Relaxed point defects in Li3Mn3O8 (C2/c)

Each is one defect in a periodic cell, named by the atoms that it adds and removes. Nearby atoms may have rearranged, and its site needn't be the most stable one. Unless it was free, the lattice is the bulk crystal's, which may come from another functional.

One O vacancy (Li18Mn18O47, net moment 50 μB), relaxed in r2SCAN:
83
Lattice="-9.8025 0 0.0045 3.2761 0 -9.3307 4.9013 -8.7 -0.0023" pbc="T T T"
Mn 3.243 -8.66 -9.326
Mn 5.658 -7.169 -9.3
Li 3.212 -5.767 -9.321
Mn 3.24 -2.865 -9.31
Mn -4.109 -1.414 -9.316
Li -1.568 -2.69 -9.228
Mn -1.518 -5.971 -9.15
O -0.998 -4.434 -8.499
O 4.109 -7.262 -8.358
O -5.726 -1.504 -8.358
O 1.623 -2.987 -8.271
O -3.233 -0.079 -8.252
O 6.545 -8.41 -8.184
O -3.163 -5.903 -8.192
O -0.935 -7.161 -8.131
O 1.534 -5.503 -8.12
O 3.847 -4.168 -8.143
O -3.279 -2.611 -8.11
O -1.015 -1.218 -8.105
Li 0.911 -7.191 -7.473
Li -4.14 -4.252 -7.521
Li 0.788 -1.329 -7.513
Mn 2.396 -4.335 -6.996
Mn -2.479 -1.431 -6.983
Mn -2.522 -7.286 -6.932
Li 4.054 -7.177 -6.459
Li -0.874 -4.271 -6.46
Li -5.733 -1.385 -6.46
O 3.216 -5.527 -5.892
O 0.939 -4.143 -5.867
O -1.66 -2.615 -5.89
O -3.928 -1.232 -5.864
O -1.672 -8.456 -5.841
O 5.847 -7.124 -5.843
O -1.727 -5.923 -5.758
O 3.176 -3.003 -5.739
O -1.718 -0.082 -5.716
O 0.755 -7.296 -5.601
O -4.155 -4.418 -5.627
O 0.762 -1.488 -5.602
Mn -3.304 -5.812 -4.702
Li 1.586 -5.767 -4.683
Mn 4.04 -4.343 -4.68
Li -3.304 -2.854 -4.729
Mn 1.586 -2.878 -4.672
Mn -0.854 -1.427 -4.659
Mn 1.608 -8.675 -4.645
Li 6.5 -8.683 -4.647
Mn -0.846 -7.242 -4.648
O -2.455 -7.143 -3.7
O 2.443 -4.27 -3.714
O -2.461 -1.364 -3.706
O 0.023 -8.554 -3.568
O -4.851 -5.652 -3.57
O 0.018 -2.761 -3.588
O -2.605 -4.463 -3.536
O 2.24 -7.406 -3.431
O -0.033 -6.019 -3.432
O -4.935 -3.164 -3.407
O -7.576 -1.633 -3.418
O -0.039 -0.223 -3.421
Li 4.063 -7.249 -2.904
Li -0.837 -4.36 -2.865
Li -5.751 -1.473 -2.833
Mn -3.959 -4.312 -2.456
Mn 0.782 -7.184 -2.329
Mn 0.78 -1.383 -2.335
Li 2.068 -4.347 -1.919
Li -2.456 -7.297 -1.81
Li -2.484 -1.475 -1.8
O -0.659 -7.388 -1.192
O 1.583 -5.986 -1.199
O -3.383 -3.138 -1.225
O -0.666 -1.605 -1.211
O -8.228 -0.213 -1.204
O 1.572 -8.514 -1.052
O -3.394 -5.661 -1.088
O 1.543 -2.755 -1.054
O 4.066 -6.848 -0.991
O -0.922 -4.253 -0.967
O -5.77 -1.346 -0.94
Mn -2.476 -4.315 -0.035
Li -0.073 -0.097 -0.022
